Relaxed structures: Pn-3m SiC2N4(110) on I4/mmm Bi2O2Se(101)

2 cells of SiC2N4(110) on 5 of Bi2O2Se(101), with [1-11] along [1-5-1]; the film is strained by +3.4% and −3.4% in the plane and −0.5% along its normal. The learned potential PET-MAD placed the film on the substrate, for up to three pairs of terminations. DFT then relaxed up to 6 Å on each side of the interface, with the rest of the substrate held and the rest of the film rigid, and the same atoms of each slab alone.

The strained slab of Pn-3m SiC2N4(110) alone (32 C, 64 N and 16 Si atoms), relaxed in r2SCAN+rVV10:
112
Lattice="-9.7112 -6.4131 0 9.7112 -6.4131 0 0 0 32" pbc="T T F"
N 1.521 -7.275 7.778
C 1.025 -6.254 8.082
N 0.426 -5.148 8.393
N -0.387 -12.01 8.637
N 2.354 -10.187 8.704
C 3.363 -9.468 8.727
N -5.252 -8.973 8.727
N 7.224 -6.911 8.669
C 8.268 -6.256 8.672
N 4.41 -8.819 8.751
N -2.487 -8.68 8.959
C 3.252 -2.746 8.965
N 2.103 -2.949 9.141
Si 0.791 -10.797 9.236
C -1.336 -9.052 9.16
Si 5.891 -8.023 9.338
N -0.221 -9.406 9.355
Si -3.977 -8.223 9.39
Si 0.838 -4.102 9.567
C -1.662 -3.016 9.929
N -2.88 -2.918 9.882
N -0.47 -3.103 10.046
N -4.221 -6.945 10.376
N 5.293 -7.034 10.59
N 1.135 -11.349 10.806
N 1.488 -4.758 11.021
C -3.844 -6.18 11.251
C 5.742 -6.195 11.336
C -8.315 -5.919 11.452
C 1.568 -5.836 11.553
N -7.988 -6.878 12.11
N 1.704 -6.909 12.098
N -3.528 -5.421 12.104
N 6.17 -5.334 12.064
N -1.845 -10.147 13.487
N -4.65 -9.683 13.488
C -0.949 -9.335 13.491
C 3.895 -9.341 13.491
N 2.727 -9.013 13.495
N -0.066 -8.505 13.498
Si 1.5 -7.809 13.491
Si -3.401 -4.451 13.489
Si 6.31 -4.451 13.489
N -1.845 -3.734 13.487
N -4.65 -3.269 13.488
C -0.949 -2.922 13.491
C 3.895 -2.928 13.491
N 2.727 -2.6 13.495
N -0.066 -2.091 13.498
Si 1.5 -1.395 13.491
N -8.015 -6.79 14.835
N 1.696 -6.79 14.835
N -3.588 -5.455 14.844
N 6.123 -5.455 14.844
C -8.217 -6.121 15.818
C -3.381 -6.132 15.82
C 1.494 -6.121 15.818
C 6.33 -6.132 15.82
N 1.276 -11.865 16.801
N -3.176 -6.812 16.799
N 6.535 -6.812 16.799
N 1.276 -5.452 16.801
Si 1.454 -10.864 18.16
N 3.011 -10.147 18.158
N 0.205 -9.683 18.158
C -0.96 -9.341 18.162
C 3.907 -9.335 18.161
N -2.129 -9.013 18.165
N -4.921 -8.505 18.168
N 4.79 -8.504 18.168
Si -3.355 -7.809 18.162
Si 6.356 -7.809 18.162
Si 1.454 -4.451 18.16
N 3.011 -3.734 18.158
N 0.205 -3.269 18.158
C -0.96 -2.928 18.162
C 3.907 -2.922 18.161
N -2.129 -2.6 18.165
N 1.267 -11.869 19.514
N -3.16 -6.79 19.506
N 6.551 -6.79 19.506
N 1.267 -5.455 19.514
C -3.78 -5.869 19.989
C 5.932 -5.869 19.989
C -8.437 -6.396 20.23
C 1.274 -6.396 20.23
N -4.37 -4.926 20.468
N 5.342 -4.926 20.468
N 1.369 -7.346 21.002
N 1.369 -0.932 21.002
Si 0.494 -8.554 21.692
Si 0.494 -2.141 21.692
N -1.12 -8.443 21.776
N -1.12 -2.03 21.776
C -2.174 -9.062 21.997
C -2.174 -2.649 21.997
Si -4.414 -4.396 22.099
Si 5.297 -4.396 22.099
N 3.766 -10.003 22.216
N -3.229 -9.553 22.167
N 3.766 -3.59 22.216
N -3.229 -3.14 22.167
C 2.604 -9.862 22.302
C 2.604 -3.449 22.302
N 1.355 -9.767 22.399
N 1.355 -3.353 22.399
N -4.17 -5.56 23.174
N 5.541 -5.56 23.174
C -4.381 -6.444 24.054
C 5.33 -6.444 24.054
N -4.558 -7.289 24.866
N 5.153 -7.289 24.866
